Relaxed structures: Pm-3m SrTiO3(110) on I-42d CuInS2(110)

2 cells of SrTiO3(110) on 1 of CuInS2(110), with [1-11] along [1-11]; the film is strained by +0.6% and −0.4% in the plane and +0.1% along its normal. The learned potential PET-MAD placed the film on the substrate, for up to three pairs of terminations. DFT then relaxed up to 6 Å on each side of the interface, with the rest of the substrate held and the rest of the film rigid, and the same atoms of each slab alone.

The strained slab of Pm-3m SrTiO3(110) alone (42 O, 14 Sr and 14 Ti atoms), relaxed in r2SCAN+rVV10:
70
Lattice="6.7768 0 0 -2.3177 6.3681 0 0 0 32" pbc="T T F"
O -0.192 2.546 6.675
O 2.038 5.73 6.675
O 2.424 3.086 7.587
O -2.123 6.271 7.587
Sr 4.504 1.63 7.725
Ti 0.958 1.741 7.705
Sr -0.043 4.814 7.725
Ti 3.187 4.925 7.705
O 2.472 0.68 8.954
O 4.702 3.864 8.954
O 0.194 2.275 9.259
O 2.424 5.459 9.259
Sr 0.029 0.018 10.51
Ti 3.39 0.038 10.456
O 4.587 1.572 10.464
Ti -1.157 3.222 10.456
Sr 2.259 3.202 10.51
O 0.039 4.756 10.464
O 2.276 0.817 11.793
O 4.506 4.001 11.793
O 0.007 2.406 11.904
O 2.237 5.59 11.904
O 0.033 0.015 13.229
Ti 1.148 1.607 13.229
Sr 4.536 1.607 13.229
O 2.263 3.199 13.229
Sr -0.011 4.791 13.229
Ti 3.378 4.791 13.229
O 2.285 0.811 14.609
O 0.011 2.403 14.609
O 4.514 3.995 14.609
O 2.241 5.587 14.609
Sr 0.033 0.015 15.989
Ti 3.422 0.015 15.989
O 4.536 1.607 15.989
Ti -1.126 3.199 15.989
Sr 2.263 3.199 15.989
O -0.011 4.791 15.989
O 2.285 0.811 17.369
O 0.011 2.403 17.369
O 4.514 3.995 17.369
O 2.241 5.587 17.369
O 0.033 0.015 18.749
Ti 1.148 1.607 18.749
Sr 4.536 1.607 18.749
O 2.263 3.199 18.749
Sr -0.011 4.791 18.749
Ti 3.378 4.791 18.749
O 2.285 0.811 20.13
O 0.011 2.403 20.13
O 4.514 3.995 20.13
O 2.241 5.587 20.13
Sr 0.005 0.039 21.479
Ti 3.368 0.057 21.52
O 4.553 1.596 21.512
Ti -1.179 3.241 21.52
Sr 2.235 3.223 21.479
O 0.005 4.78 21.512
O 0.147 2.309 22.755
O 2.377 5.493 22.755
O 2.424 0.714 22.999
O 4.653 3.898 22.999
Sr 4.461 1.663 24.245
Sr -0.086 4.847 24.245
Ti 0.913 1.778 24.305
Ti 3.142 4.962 24.305
O 2.393 3.11 24.43
O -2.154 6.294 24.43
O -0.24 2.58 25.333
O 1.99 5.764 25.333
